Relaxed surfaces of LaGaB2O6 (R-3)

Miller indices refer to the conventional cell with roughly a = 4.9 Å, c = 16.0 Å. A slab's termination, or an adsorbate's site, needn't be the most stable one. Unless it was free, the lattice is the bulk crystal's, which may come from another functional.

A (10-14) slab (8 B, 4 Ga, 4 La and 24 O atoms), relaxed in r2SCAN:
40
Lattice="4.8519 0 0 0 7.7729 0 0 0 26.4073" pbc="T T F"
O 1.085 3.75 8.224
O 4.579 7.326 8.189
B 0.126 0.755 8.671
O 1.51 1.016 8.692
O 3.614 4.237 8.801
La 2.373 6.426 8.807
Ga 2.452 2.68 9.02
B 0.131 4.331 9.005
O 4.113 1.63 9.338
O 0.596 5.205 9.982
O 2.018 2.776 10.897
O 3.247 6.663 11.056
La 4.702 1.73 11.743
B 2.414 3.838 11.7
O 1.036 7.322 11.664
Ga 4.846 5.638 11.751
O 3.762 3.997 11.902
B 2.393 7.366 11.882
O 1.529 4.562 12.446
O 2.927 0.472 12.789
O 4.351 5.988 13.619
O 0.897 1.897 13.961
O 3.515 2.463 14.505
B 0.033 6.866 14.525
Ga 2.432 0.822 14.656
B 0.012 2.621 14.707
La 2.576 4.73 14.664
O 1.39 6.911 14.744
O 4.03 7.57 15.352
O 0.408 3.684 15.51
O 1.83 1.255 16.426
O 3.165 4.83 17.07
B 2.295 2.129 17.402
Ga 4.826 3.78 17.387
La 0.053 0.034 17.6
O 3.664 2.223 17.606
O 0.916 5.444 17.715
B 2.3 5.705 17.736
O 1.341 2.71 18.183
O 2.699 6.907 18.218

A (10-14) slab (8 B, 4 Ga, 4 La and 24 O atoms), relaxed in r2SCAN with the first 20 atoms held:
40
Lattice="4.8519 0 0 0 7.7729 0 0 0 28.9774" pbc="T T F"
O 1.941 2.851 12.018
O 3.297 6.66 12.42
B 2.426 3.824 12.861
La 0 1.716 13.032
Ga 0 5.602 13.032
O 1.07 7.266 13.002
O 3.782 3.938 13.063
B 2.426 7.38 13.204
O 1.555 4.544 13.645
O 2.911 0.58 14.047
O 4.367 5.88 14.93
O 0.871 1.916 15.332
B 0 6.852 15.773
Ga 2.426 0.858 15.945
O 3.496 2.521 15.914
La 2.426 4.744 15.945
O 1.356 6.967 15.976
B 0 2.636 16.117
O 3.981 7.572 16.558
O 0.485 3.608 16.96
O 1.131 3.812 9.444
O 4.572 7.36 9.444
B 0.143 0.781 9.924
O 1.533 1.027 9.917
O 3.65 4.25 10.003
La 2.426 6.431 10.096
Ga 2.491 2.696 10.205
B 0.164 4.366 10.229
O 4.146 1.653 10.618
O 0.585 5.257 11.212
O 1.841 1.203 17.765
O 3.132 4.807 18.359
B 2.262 2.094 18.749
Ga 4.787 3.764 18.772
La 0 0.029 18.881
O 3.628 2.21 18.975
O 0.893 5.433 19.061
B 2.283 5.679 19.053
O 1.295 2.648 19.534
O 2.706 6.873 19.533
